Relaxed surfaces of Sc4Nb4F27 (I4/mmm)

Miller indices refer to the conventional cell with roughly a = 4.0 Å, c = 65.0 Å. A slab's termination, or an adsorbate's site, needn't be the most stable one. Unless it was free, the lattice is the bulk crystal's, which may come from another functional.

A (001) slab (54 F, 8 Nb and 8 Sc atoms), relaxed in r2SCAN:
70
Lattice="4.0859 0 0 0 8.1315 0 0 0 46.7456" pbc="T T F"
F 0 4.06 7.485
F 0 8.126 7.485
F 0 2.028 9.307
Nb 0 4.061 9.339
F 2.043 4.061 9.307
F 0 6.094 9.307
Nb 0 8.127 9.339
F 2.043 8.127 9.307
F 0 4.06 11.228
F 0 8.125 11.228
F 2.043 2.026 11.364
F 2.043 6.091 11.364
Nb 2.043 2.021 13.242
Nb 2.043 6.087 13.242
F 0 2.023 13.354
F 0 6.088 13.354
F 2.043 4.054 13.485
F 2.043 8.12 13.485
F 2.043 2.022 15.32
F 2.043 6.088 15.32
F 0 2.022 17.336
Sc 2.043 2.022 17.336
F 2.043 4.055 17.329
F 0 6.088 17.336
Sc 2.043 6.088 17.336
F 2.043 8.121 17.329
F 2.043 2.022 19.348
F 2.043 6.088 19.348
F 0 2.022 21.36
Sc 2.043 2.022 21.36
F 2.043 4.055 21.36
F 0 6.088 21.36
Sc 2.043 6.088 21.36
F 2.043 8.121 21.36
F 2.043 2.022 23.373
F 2.043 6.088 23.373
F 0 2.021 25.385
Sc 2.043 2.021 25.385
F 2.043 4.054 25.385
F 0 6.087 25.385
Sc 2.043 6.087 25.385
F 2.043 8.12 25.385
F 2.043 2.022 27.398
F 2.043 6.087 27.398
F 0 2.022 29.41
Sc 2.043 2.022 29.409
F 2.043 4.055 29.417
F 0 6.087 29.41
Sc 2.043 6.087 29.409
F 2.043 8.12 29.417
F 2.043 2.022 31.426
F 2.043 6.088 31.426
F 2.043 4.055 33.26
F 2.043 8.121 33.26
F 0 2.021 33.391
F 0 6.087 33.391
Nb 2.043 2.023 33.504
Nb 2.043 6.088 33.504
F 2.043 2.018 35.381
F 2.043 6.084 35.381
F 0 4.05 35.517
F 0 8.116 35.517
F 0 2.016 37.439
Nb 0 4.048 37.406
F 2.043 4.049 37.439
F 0 6.081 37.439
Nb 0 8.114 37.406
F 2.043 8.114 37.439
F 0 4.05 39.26
F 0 8.115 39.26
